Relaxed structures from a DFT study of V2O3 (R-3c)

They can include metastable forms and reference structures, such as a clean host or a free molecule. Learned potentials proposed many of the starting structures, and made any amorphous part.

A crystal (V2O3, net moment 4.5 μB), relaxed in rev-vdW-DF2:
{"group": "R-3c", "cell": {"a": 4.823, "c": 14.262}, "sites": [["O", "18e", 0, 0.325, 0.75], ["V", "12c", 0, 0, 0.1596]]}

A crystal (V2O3, net moment 32 μB), relaxed in rev-vdW-DF2:
{"group": "Ia-3", "cell": {"a": 9.351}, "sites": [["O", "48e", 0.1078, 0.1556, 0.6189], ["V", "8b", 0.25, 0.25, 0.25], ["V", "24d", 0, 0.25, 0.4666]]}
